Relaxed structures: R-3m SrSn2As2(0001) on P-6m2 ZrTe(10-11)

5 cells of SrSn2As2(0001) on 4 of ZrTe(10-11), with [10-10] along [1-210]; the film is strained by +3.3% and −4.0% in the plane and +0.7% along its normal. The learned potential PET-MAD placed the film on the substrate, for up to three pairs of terminations. DFT then relaxed up to 6 Å on each side of the interface, with the rest of the substrate held and the rest of the film rigid, and the same atoms of each slab alone.

The strained slab of R-3m SrSn2As2(0001) alone (20 As, 20 Sn and 10 Sr atoms), relaxed in r2SCAN+rVV10:
50
Lattice="7.5708 0 0 -3.7854 10.149 0 0 0 28.8" pbc="T T F"
Sn 5.252 0.85 6.562
Sn 1.467 2.88 6.562
Sn 5.252 4.91 6.562
Sn 1.467 6.939 6.562
Sn -2.319 8.969 6.562
As 0.198 0.851 7.961
As 3.984 2.881 7.961
As 0.198 4.91 7.961
As 3.984 6.94 7.961
As 0.198 8.97 7.961
Sr 2.671 0.851 9.927
Sr 6.457 2.881 9.927
Sr 2.671 4.911 9.927
Sr -1.114 6.941 9.927
Sr 2.671 8.971 9.927
As 5.145 0.851 11.91
As 1.36 2.881 11.91
As 5.145 4.911 11.91
As 1.36 6.94 11.91
As -2.425 8.97 11.91
Sn 0.107 0.85 13.273
Sn 3.893 2.88 13.273
Sn 0.107 4.91 13.273
Sn 3.893 6.939 13.273
Sn 0.107 8.969 13.273
Sn 2.578 0.85 15.527
Sn 6.363 2.88 15.527
Sn 2.578 4.91 15.527
Sn -1.208 6.94 15.527
Sn 2.578 8.97 15.527
As 5.119 0.85 16.895
As 1.334 2.88 16.895
As 5.119 4.91 16.895
As 1.334 6.939 16.895
As -2.452 8.969 16.895
Sr 0.021 0.851 18.873
Sr 3.806 2.881 18.873
Sr 0.021 4.91 18.873
Sr 3.806 6.94 18.873
Sr 0.021 8.97 18.873
As 2.501 0.854 20.807
As 6.287 2.884 20.807
As 2.501 4.914 20.807
As -1.284 6.944 20.807
As 2.501 8.973 20.807
Sn 5.013 0.855 22.198
Sn 1.228 2.884 22.198
Sn 5.013 4.914 22.198
Sn 1.228 6.944 22.198
Sn -2.558 8.974 22.198
